Relaxed point defects in Na2CeO3 (C2/c)

Each is one defect in a periodic cell, named by the atoms that it adds and removes. Nearby atoms may have rearranged, and its site needn't be the most stable one. Unless it was free, the lattice is the bulk crystal's, which may come from another functional.

One interstitial Ce atom (Ce13Na24O36, charge +4), loosely relaxed in r2SCAN:
73
Lattice="-8.9996 -5.2083 0.0053 -8.9996 5.2083 0.0053 2.0312 0 -10.9322" pbc="T T T"
Na -2.397 -0.791 -10.909
Na -11.637 0.809 -10.863
Na 0.39 0.814 -10.857
Na -14.404 -0.84 -10.848
Ce -8.446 -0.785 -10.813
Na -5.518 0.999 -10.804
Na -2.577 2.581 -10.841
Na -5.455 -2.758 -10.734
O -6.615 -0.987 -9.468
O -3.425 -2.451 -9.384
O -9.341 -2.286 -9.395
O -0.442 -1.009 -9.398
O -9.569 0.682 -9.427
O -6.716 -4.28 -9.256
O -12.391 -1.014 -9.269
O -3.683 0.891 -9.345
O -6.413 2.77 -9.325
Ce -4.495 -0.842 -8.238
Na -1.548 0.823 -8.213
Ce -10.52 2.623 -8.236
Ce -7.518 4.331 -8.153
Na -13.517 0.874 -8.086
Ce -4.538 2.602 -8.107
Ce -7.495 -2.65 -7.975
Ce -10.574 -0.858 -7.983
Na -7.502 0.918 -8.05
O -5.56 -2.39 -6.969
O -2.616 -1.028 -7.029
O -5.334 0.816 -6.984
O -11.331 0.946 -6.962
O -8.659 2.766 -7.002
O -8.386 -4.369 -6.926
O -11.611 -2.493 -6.916
O -14.637 -1.032 -6.898
O -8.634 -1.08 -6.803
Na -9.776 -3.053 -5.633
Na -3.6 -2.606 -5.499
Na -6.274 -0.697 -5.51
Na -9.508 1.237 -5.518
Na -12.728 -0.867 -5.367
Na -0.626 -0.86 -5.405
Na -3.501 0.745 -5.411
Na -6.527 2.633 -5.351
Na -15.498 0.722 -5.313
Na -8.674 -0.977 -4.593
O -10.8 -0.863 -3.899
O -13.496 1 -3.881
O -7.537 0.955 -3.854
O -4.484 2.46 -3.851
O -7.529 -2.737 -3.762
O -4.712 -0.862 -3.839
O -1.459 0.983 -3.839
O -10.421 2.489 -3.835
O -7.747 4.343 -3.811
Ce -11.576 0.902 -2.79
Ce -11.572 -2.623 -2.734
Na -14.59 -0.873 -2.656
Na -2.543 -0.869 -2.697
Ce -5.546 0.851 -2.651
Ce -8.552 -4.349 -2.611
Ce -5.55 -2.592 -2.648
Ce -8.531 2.616 -2.642
Na -8.387 -0.871 -2.205
O -3.62 1.076 -1.473
O -12.606 2.388 -1.524
O -6.653 2.458 -1.482
O -9.351 4.34 -1.453
O -6.283 -0.86 -1.429
O -15.654 1.005 -1.439
O -9.741 -2.548 -1.294
O -12.209 -0.844 -1.331
O -9.689 0.864 -1.288
Na -10.54 2.723 -0.016

One interstitial Ce atom (Ce13Na24O36, charge +3, atomic moments summing to 0.9 μB), relaxed in r2SCAN:
73
Lattice="-8.9996 -5.2083 0.0053 -8.9996 5.2083 0.0053 2.0312 0 -10.9322" pbc="T T T"
Na -2.406 -0.802 -10.909
Na -11.63 0.808 -10.866
Na 0.39 0.818 -10.856
Na -14.414 -0.835 -10.845
Ce -8.446 -0.78 -10.81
Na -5.521 0.993 -10.806
Na -2.569 2.584 -10.844
Na -5.457 -2.753 -10.734
O -3.428 -2.46 -9.387
O -9.368 -2.323 -9.356
O -6.569 -1 -9.428
O -0.44 -1.004 -9.402
O -9.599 0.714 -9.39
O -6.704 -4.304 -9.266
O -12.412 -1.014 -9.28
O -3.683 0.896 -9.349
O -6.414 2.764 -9.322
Ce -4.489 -0.847 -8.231
Na -1.545 0.835 -8.22
Ce -10.523 2.619 -8.23
Na -13.517 0.87 -8.087
Ce -4.532 2.602 -8.105
Ce -7.517 4.332 -8.144
Ce -7.494 -2.649 -7.984
Ce -10.575 -0.862 -7.982
Na -7.503 0.91 -8.04
O -5.55 -2.398 -6.961
O -2.606 -1.022 -7.012
O -5.333 0.824 -6.974
O -11.342 0.947 -6.951
O -8.649 2.764 -6.991
O -8.385 -4.377 -6.916
O -11.617 -2.504 -6.904
O -14.627 -1.029 -6.888
O -8.62 -1.059 -6.791
Na -9.764 -3.046 -5.632
Na -3.594 -2.607 -5.493
Na -6.268 -0.703 -5.512
Na -9.515 1.234 -5.519
Na -12.716 -0.865 -5.367
Na -0.622 -0.862 -5.402
Na -3.494 0.751 -5.409
Na -6.526 2.633 -5.35
Na -15.497 0.727 -5.312
Na -8.663 -0.972 -4.593
O -10.781 -0.865 -3.911
O -7.536 0.95 -3.869
O -13.504 1.003 -3.894
O -1.461 0.975 -3.855
O -4.497 2.456 -3.865
O -7.523 -2.731 -3.777
O -4.71 -0.86 -3.843
O -10.426 2.497 -3.847
O -7.739 4.347 -3.811
Ce -11.577 0.903 -2.785
Ce -11.58 -2.623 -2.738
Ce -5.547 -2.597 -2.653
Na -2.547 -0.871 -2.702
Ce -5.544 0.859 -2.656
Ce -8.559 -4.344 -2.609
Na -14.576 -0.872 -2.645
Ce -8.538 2.62 -2.642
Na -8.404 -0.866 -2.211
O -3.628 1.055 -1.468
O -12.62 2.411 -1.514
O -6.649 2.458 -1.48
O -6.298 -0.859 -1.434
O -12.251 -0.85 -1.375
O -15.649 1.007 -1.431
O -9.364 4.344 -1.447
O -9.726 -2.595 -1.34
O -9.676 0.912 -1.332
Na -10.544 2.724 -0.015

O in place of one Na atom (Ce12Na23O37, charge -3), loosely relaxed in r2SCAN:
72
Lattice="-8.9996 -5.2083 0.0053 -8.9996 5.2083 0.0053 2.0312 0 -10.9322" pbc="T T T"
Na -14.46 -0.715 -10.852
Na -8.39 -0.737 -10.903
Na -5.613 0.861 -10.901
Na -11.608 0.953 -10.844
Na -8.445 2.557 -10.832
O -6.954 -4.691 -9.517
O -9.369 -2.463 -9.511
O -2.918 -2.349 -9.493
O -3.628 0.849 -9.505
O -5.371 -2.76 -9.382
O -12.373 -1.034 -9.444
O -0.373 -1.037 -9.384
O -9.628 0.85 -9.39
O -6.368 2.741 -9.392
O -6.614 -0.605 -9.312
Ce -7.286 -2.642 -8.474
Ce -4.529 -1.028 -8.455
Ce -10.395 -0.917 -8.219
Na -13.406 0.778 -8.237
Na -1.447 0.839 -8.242
Ce -4.456 2.522 -8.228
Na -7.49 0.928 -8.063
Ce -10.431 2.592 -8.098
Ce -7.485 4.315 -8.119
O -8.239 -4.307 -7.005
O -11.516 -2.523 -7.028
O -14.473 -1.006 -6.97
O -8.605 -1.006 -6.974
O -2.578 -1.039 -6.963
O -11.332 0.781 -6.993
O -5.262 0.915 -7.001
O -5.627 -2.324 -6.853
O -8.523 2.711 -6.856
Na -9.36 -2.705 -5.591
Na -12.534 -0.785 -5.574
Na -6.577 -0.746 -5.574
Na -3.393 0.769 -5.592
Na -6.383 -4.213 -5.533
Na -3.647 -2.508 -5.501
Na -0.582 -0.823 -5.454
Na -9.427 0.757 -5.463
Na -6.437 2.61 -5.491
O -10.67 -0.821 -3.958
O -7.427 1.01 -3.976
O -1.392 0.995 -3.995
O -13.425 1.061 -3.96
O -4.421 2.463 -3.988
O -7.438 -2.744 -3.861
O -4.669 -0.88 -3.91
O -10.416 2.458 -3.926
O -7.7 4.341 -3.918
Ce -11.498 -2.59 -2.83
Na -14.503 -0.863 -2.776
Na -2.505 -0.883 -2.774
Ce -11.522 0.875 -2.757
Ce -5.492 0.874 -2.78
Ce -8.5 2.61 -2.753
Ce -8.492 -4.337 -2.681
Ce -5.534 -2.588 -2.671
Na -8.495 -0.89 -2.674
O -9.693 -2.76 -1.633
O -12.327 -0.868 -1.612
O -6.285 -0.776 -1.6
O -15.518 0.906 -1.622
O -3.565 1.02 -1.577
O -12.581 2.462 -1.56
O -6.589 2.457 -1.598
O -9.354 4.33 -1.57
O -9.592 1.022 -1.535
Na -13.485 -2.581 -0.027
Na -4.334 -0.767 -0.014
Na -1.668 0.793 -0.038

O in place of one Na atom (Ce12Na23O37, charge -2, atomic moments summing to 0.9 μB), loosely relaxed in r2SCAN:
72
Lattice="-8.9996 -5.2083 0.0053 -8.9996 5.2083 0.0053 2.0312 0 -10.9322" pbc="T T T"
Na -14.434 -0.758 -10.883
Na -2.373 -0.849 -10.925
Na -11.586 0.901 -10.876
Na -8.441 2.55 -10.846
O -5.666 -2.235 -9.833
O -9.36 -2.467 -9.474
O -3.63 0.846 -9.469
O -6.737 -4.58 -9.391
O -3.12 -2.489 -9.373
O -12.378 -1.023 -9.446
O -0.376 -1.032 -9.378
O -9.645 0.873 -9.361
O -6.38 2.765 -9.364
O -6.662 -0.53 -9.272
Ce -7.378 -2.604 -8.389
Ce -4.507 -0.931 -8.378
Na -13.501 0.935 -8.393
Ce -10.429 -0.879 -8.214
Na -1.453 0.862 -8.238
Ce -4.473 2.575 -8.221
Ce -10.454 2.601 -8.097
Ce -7.477 4.337 -8.116
Na -7.52 0.972 -8.027
O -8.26 -4.287 -7.007
O -11.535 -2.485 -7.043
O -5.564 -2.432 -7.007
O -8.573 -1.048 -6.99
O -2.589 -1.01 -6.973
O -11.293 0.801 -6.971
O -5.247 0.875 -7.022
O -14.505 -1.03 -6.946
O -8.54 2.741 -6.876
Na -12.537 -0.764 -5.557
Na -3.39 0.785 -5.559
Na -9.387 -2.69 -5.547
Na -3.589 -2.546 -5.488
Na -6.547 -0.843 -5.543
Na -15.372 0.912 -5.5
Na -6.453 2.615 -5.457
Na -0.582 -0.831 -5.429
Na -9.418 0.75 -5.424
O -10.667 -0.836 -3.956
O -13.406 1.044 -3.961
O -7.422 1.003 -3.979
O -1.38 0.979 -3.998
O -4.413 2.45 -3.998
O -7.408 -2.763 -3.893
O -4.667 -0.916 -3.945
O -10.406 2.449 -3.907
O -7.694 4.326 -3.918
Ce -11.49 -2.615 -2.826
Na -14.492 -0.885 -2.766
Ce -5.479 0.854 -2.798
Ce -8.48 -4.341 -2.688
Ce -5.517 -2.615 -2.674
Na -8.479 -0.916 -2.665
Na -2.493 -0.892 -2.739
Ce -11.511 0.858 -2.74
Ce -8.484 2.587 -2.733
O -9.686 -2.783 -1.642
O -12.315 -0.888 -1.599
O -6.256 -0.792 -1.619
O -15.511 0.887 -1.622
O -3.563 1.007 -1.582
O -6.574 2.429 -1.586
O -9.58 0.998 -1.53
O -12.579 2.442 -1.529
O -9.322 4.325 -1.543
Na -13.482 -2.593 -0.046
Na -10.373 -0.818 -0.017
Na -7.6 0.769 -0.018
Na -1.559 0.803 -0.025

Ce in place of one Na atom (Ce33Na63O96, charge +3), relaxed in r2SCAN:
192
Lattice="9.9682 0 10.9251 -2.0312 -10.4167 10.9322 2.0312 -10.4167 -10.9322" pbc="T T T"
O 2.377 -9.553 -9.421
O 3.432 -11.412 -6.988
Na 2.536 -13.035 -5.479
Na 5.433 -11.264 -5.46
Na 2.592 -9.638 -5.461
O 1.692 -7.735 -4.067
O 1.588 -14.601 -3.959
O 4.595 -13.183 -3.92
O 7.322 -11.292 -3.924
O 1.336 -11.219 -3.941
O 4.567 -9.359 -3.919
Ce 0.515 -13.013 -2.752
Na 0.515 -16.509 -2.744
Ce 3.503 -14.774 -2.74
Ce 6.493 -13.03 -2.728
Na 3.507 -11.305 -2.729
Ce 6.529 -9.572 -2.731
Ce 3.543 -7.838 -2.635
O 2.404 -13.174 -1.56
O 2.683 -16.505 -1.548
O 5.415 -14.617 -1.513
O 5.675 -11.271 -1.544
O 2.413 -9.396 -1.52
O 8.425 -9.414 -1.52
O 5.43 -7.933 -1.536
O 2.715 -6.073 -1.504
Na 1.503 -18.239 -0.067
Na 4.622 -16.479 -0.055
Na 10.403 -9.683 -0.071
Na 1.414 -14.786 -0.046
Na 4.483 -13.021 0.002
Na 7.566 -11.253 0.007
Na 1.571 -11.236 0.007
Na 4.431 -9.619 0.026
Na 1.488 -7.846 0.04
Na 7.505 -7.815 -0.002
Na 4.605 -6.025 0.064
Na 1.382 -4.378 0.052
O 3.539 -18.094 1.528
O 0.569 -16.665 1.465
O 3.284 -14.736 1.55
O 3.542 -11.452 1.545
O 9.581 -11.431 1.512
O 3.59 -7.66 1.548
O 9.554 -7.633 1.518
O 0.573 -6.222 1.515
O 6.592 -6.214 1.524
O 3.325 -4.339 1.544
O 0.579 -2.45 1.547
O 0.602 -12.876 1.57
O 6.559 -12.852 1.552
O 0.315 -9.556 1.553
O 6.3 -9.55 1.553
Ce 2.521 -16.502 2.625
Na 2.507 -20.01 2.702
Na 5.492 -14.744 2.718
Ce 8.482 -13.025 2.729
Ce 5.48 -11.286 2.743
Ce 11.49 -11.313 2.726
Na 8.467 -9.549 2.703
Ce 5.483 -7.821 2.742
Ce 2.491 -6.07 2.735
Ce 8.461 -6.048 2.722
Na 5.496 -4.327 2.739
Ce 2.502 -2.614 2.734
Ce 2.469 -13.005 2.757
Na 2.486 -9.532 2.755
O 4.348 -16.637 3.909
O 7.656 -14.751 3.916
O 4.339 -12.891 3.933
O 10.397 -12.85 3.921
O 7.394 -11.431 3.949
O 4.666 -9.559 3.928
O 10.679 -9.494 3.855
O 1.399 -7.648 3.921
O 7.44 -7.626 3.908
O 4.417 -6.233 3.947
O 1.673 -4.333 3.919
O 7.668 -4.347 3.912
O 4.407 -2.435 3.923
O 1.282 -17.922 4.048
O 1.41 -11.451 3.973
O 1.498 -14.953 4.056
O 10.569 -6.193 4.066
Na 6.415 -16.433 5.449
Na 9.385 -7.854 5.39
Na 3.559 -18.283 5.455
Ce 0.353 -16.421 5.462
Na 3.592 -14.782 5.457
Na 9.58 -14.809 5.452
Na 6.499 -13.031 5.466
Na 0.454 -12.918 5.53
Na 9.374 -11.252 5.453
Na 3.411 -11.207 5.459
Na 0.575 -9.574 5.456
Na 6.542 -9.623 5.477
Na 3.474 -7.806 5.468
Na 0.393 -6.027 5.464
Na 6.381 -6.031 5.461
Na 3.562 -4.402 5.474
Na 9.432 -4.316 5.468
Na 6.452 -2.588 5.47
O 2.119 -16.474 6.871
O -0.385 -14.782 6.856
O 5.549 -18.396 7.01
O 8.306 -16.502 7.001
O 5.546 -14.619 6.976
O 8.577 -13.176 6.998
O -0.708 -11.352 7.015
O 5.302 -11.294 6.999
O 2.562 -9.416 6.976
O 8.584 -9.402 6.951
O -0.44 -7.994 7.004
O 5.573 -7.982 7.002
O 2.296 -6.086 7.005
O 8.292 -6.074 7.008
O 5.555 -4.201 6.983
O 8.571 -2.77 7.015
O 2.532 -13.233 7.066
Ce 7.486 -18.234 8.189
Na 4.543 -16.505 8.215
Ce 7.495 -14.769 8.18
Ce 4.51 -13.013 8.194
Na 1.478 -11.289 8.21
Na 7.481 -11.287 8.188
Ce 4.472 -9.557 8.195
Ce 10.465 -9.55 8.163
Ce 1.475 -7.819 8.185
Ce 7.464 -7.814 8.186
Na 4.463 -6.095 8.191
Ce 7.447 -4.357 8.206
Ce 10.439 -2.601 8.205
Na 7.461 -0.892 8.188
Ce 1.511 -14.72 8.343
Na 10.437 -6.086 8.3
O 9.666 -11.249 9.349
O 9.426 -7.993 9.348
O 9.387 -18.417 9.381
O 6.668 -16.496 9.374
O 3.414 -14.647 9.443
O 9.399 -14.594 9.403
O 0.357 -13.183 9.407
O 6.401 -13.188 9.377
O 3.664 -11.311 9.382
O 0.387 -9.427 9.394
O 6.405 -9.403 9.398
O 3.384 -7.987 9.381
O 6.657 -6.093 9.389
O 9.415 -4.196 9.404
O 6.379 -2.779 9.388
Na 8.531 -16.43 10.893
Na 5.414 -14.811 10.913
Na 8.465 -12.997 10.896
Na -0.448 -11.246 10.934
Na 5.557 -11.22 10.933
Na 2.382 -9.622 10.914
Na 8.395 -9.594 10.914
Na 5.478 -7.817 10.925
Na 5.37 -4.394 10.935
Na 8.456 -2.627 10.939
Na 2.534 -13.009 10.985
Na 8.539 -6.019 10.952
O 1.551 -11.435 12.449
O 7.549 -11.431 12.431
O 4.525 -6.229 12.442
O 7.289 -14.784 12.484
O 4.558 -12.855 12.475
O 4.282 -9.546 12.473
O 7.551 -7.643 12.474
O 7.277 -4.331 12.47
Ce 9.431 -18.287 13.507
Na 9.436 -14.716 13.559
Ce 6.452 -13 13.651
Ce 3.459 -11.274 13.674
Ce 9.445 -11.26 13.663
Na 6.462 -9.528 13.658
Ce 3.475 -7.822 13.652
Ce 9.456 -7.803 13.665
Ce 6.46 -6.063 13.66
Na 9.454 -4.335 13.668
O 8.356 -12.855 14.842
O 5.356 -7.643 14.848
O 5.377 -11.427 14.881
O 8.634 -9.551 14.853
O 2.619 -9.524 14.851
O 8.371 -6.216 14.877
Na 7.353 -11.218 16.38
Na 4.534 -9.594 16.401
Na 7.452 -7.811 16.391
O 6.53 -9.414 17.907
Ce 8.445 -9.564 19.111
O 7.61 -11.318 20.305

One interstitial Na atom (Ce32Na65O96, charge +1), relaxed in r2SCAN:
193
Lattice="9.9682 0 10.9251 -2.0312 -10.4167 10.9322 2.0312 -10.4167 -10.9322" pbc="T T T"
O 2.358 -9.538 -9.37
O 3.426 -11.442 -6.938
Na 2.5 -13.039 -5.471
Na 5.425 -11.355 -5.382
Na 2.491 -9.661 -5.383
O 1.59 -14.624 -3.971
O 4.588 -9.418 -3.977
O 4.603 -13.196 -3.927
O 1.325 -11.291 -3.929
O 7.332 -11.313 -3.916
O 1.585 -7.991 -3.917
Ce 3.503 -14.774 -2.743
Na 3.503 -11.308 -2.724
Ce 6.504 -9.574 -2.742
Ce 3.503 -7.832 -2.745
O 2.665 -16.497 -1.56
O 2.415 -13.187 -1.558
O 5.412 -7.993 -1.558
O 2.683 -6.093 -1.558
O 5.413 -14.632 -1.512
O 5.677 -11.3 -1.547
O 2.423 -9.417 -1.515
O 8.423 -9.414 -1.525
Na 1.267 -17.817 -0.275
Na 4.562 -16.432 0.013
Na 1.399 -14.708 0.014
Na 4.498 -13.021 -0.008
Na 1.574 -11.23 0.003
Na 7.577 -11.228 -0.008
Na 4.406 -9.605 -0.013
Na 10.412 -9.584 0
Na 1.498 -7.808 -0.013
Na 7.487 -7.821 -0.014
Na 4.587 -6.037 -0.016
Na 1.41 -4.441 -0.032
O 0.551 -16.598 1.513
O 3.309 -14.753 1.535
O 6.58 -12.853 1.528
O 0.582 -12.849 1.535
O 3.571 -11.422 1.499
O 9.583 -11.42 1.499
O 0.313 -9.542 1.533
O 6.313 -9.539 1.53
O 3.576 -7.639 1.527
O 9.587 -7.644 1.534
O 0.575 -6.215 1.5
O 6.569 -6.215 1.497
O 3.31 -4.306 1.531
O 3.567 -18.069 1.558
O 0.57 -2.461 1.55
Ce 5.497 -18.218 2.731
Ce 2.481 -16.465 2.736
Na 5.493 -14.738 2.718
Ce 2.493 -13.005 2.723
Ce 8.485 -13.017 2.712
Ce 5.489 -11.271 2.717
Ce 11.48 -11.275 2.728
Na 2.492 -9.531 2.706
Na 8.489 -9.531 2.721
Ce -0.507 -7.808 2.723
Ce 5.483 -7.807 2.717
Ce 2.49 -6.061 2.714
Ce 8.478 -6.062 2.718
Na 5.491 -4.324 2.722
Ce 2.482 -2.599 2.736
Na 2.488 -19.941 3.371
O 1.383 -18.026 3.946
O 4.409 -16.626 3.945
O 1.669 -14.739 3.917
O 7.665 -14.749 3.904
O 4.401 -12.854 3.904
O 10.396 -12.852 3.907
O 1.409 -11.422 3.941
O 7.41 -11.425 3.931
O 4.663 -9.54 3.906
O 10.664 -9.543 3.914
O 1.404 -7.639 3.907
O 7.397 -7.646 3.902
O 4.4 -6.21 3.934
O 10.397 -6.216 3.941
O 1.672 -4.329 3.916
O 7.655 -4.33 3.902
O 4.39 -2.424 3.912
Na 6.412 -16.428 5.446
Na 3.576 -14.786 5.448
Na 9.57 -14.801 5.437
Na 0.501 -13.032 5.441
Na 6.481 -13.026 5.444
Na 3.4 -11.24 5.437
Na 6.59 -9.596 5.429
Na 3.466 -7.808 5.44
Na 0.418 -6.032 5.444
Na 6.39 -6.033 5.447
Na 9.556 -4.413 5.436
Na 0.39 -16.446 5.468
Na 9.383 -11.241 5.451
Na 0.563 -9.604 5.455
Na 9.476 -7.814 5.456
Na 3.567 -4.407 5.471
Na 6.484 -2.615 5.455
Na 3.547 -18.123 5.562
O -0.438 -14.64 6.94
O 5.559 -18.397 7.005
O 2.316 -16.512 7.002
O 8.299 -16.51 6.985
O 5.559 -14.626 6.96
O 2.567 -13.195 6.998
O 8.568 -13.195 6.988
O -0.691 -11.292 6.999
O 5.314 -11.309 6.965
O 2.546 -9.419 6.965
O 8.559 -9.415 6.965
O -0.427 -8.004 7.03
O 5.574 -7.979 6.966
O 2.295 -6.102 7.008
O 8.298 -6.093 6.988
O 5.55 -4.211 6.974
O 8.551 -2.787 6.968
Na 10.464 -16.49 8.076
Ce 4.505 -9.568 8.119
Ce 7.47 -18.238 8.186
Na 4.48 -16.51 8.216
Ce 1.484 -14.786 8.18
Ce 7.479 -14.777 8.177
Ce 4.48 -13.038 8.178
Ce 10.473 -13.029 8.179
Na 1.483 -11.325 8.167
Na 7.481 -11.307 8.165
Ce 10.467 -9.566 8.204
Ce 1.488 -7.832 8.203
Ce 7.48 -7.822 8.178
Na 4.466 -6.101 8.192
Na 10.475 -6.105 8.176
Ce 7.468 -4.368 8.18
Ce 4.475 -2.624 8.213
Na 7.473 -0.905 8.191
O 9.384 -18.389 9.368
O 6.648 -16.501 9.373
O 3.395 -14.622 9.409
O 9.395 -14.623 9.403
O 0.365 -13.22 9.359
O 6.39 -13.193 9.367
O 3.683 -11.29 9.358
O 9.643 -11.302 9.379
O 6.392 -9.416 9.383
O 3.413 -8 9.355
O 9.38 -7.981 9.381
O 6.647 -6.097 9.372
O 9.393 -4.211 9.381
O 6.389 -2.791 9.385
O 0.382 -9.394 9.498
Na -0.516 -11.623 10.794
Na 2.744 -9.723 10.786
Na 8.484 -16.382 10.941
Na 5.388 -14.8 10.909
Na 2.485 -13.065 10.948
Na 8.465 -13.012 10.909
Na 5.595 -11.259 10.906
Na 8.387 -9.597 10.914
Na 5.495 -7.799 10.905
Na 8.545 -6.034 10.914
Na 5.384 -4.409 10.92
Na 8.44 -2.622 10.902
Na 0.401 -9.436 11.763
O 1.505 -11.368 12.406
O 7.539 -11.426 12.432
O 4.534 -6.225 12.435
O 7.275 -14.746 12.457
O 4.53 -12.838 12.466
O 4.306 -9.546 12.473
O 7.549 -7.642 12.462
O 7.28 -4.336 12.458
Na 9.449 -4.329 13.649
Ce 9.451 -18.212 13.663
Na 9.448 -14.734 13.656
Ce 6.456 -13.014 13.652
Ce 3.459 -11.263 13.664
Ce 9.458 -11.27 13.651
Na 6.461 -9.531 13.651
Ce 6.462 -6.063 13.652
O 8.364 -12.851 14.837
O 8.632 -9.539 14.838
O 5.367 -7.641 14.842
O 5.366 -11.424 14.872
O 2.665 -9.536 14.878
O 8.377 -6.219 14.872
Na 7.359 -11.219 16.37
Na 4.527 -9.605 16.404
Na 7.439 -7.827 16.375
O 6.536 -9.422 17.909
Ce 8.43 -13.061 19.049
Ce 8.441 -9.585 19.133
O 7.618 -11.335 20.289
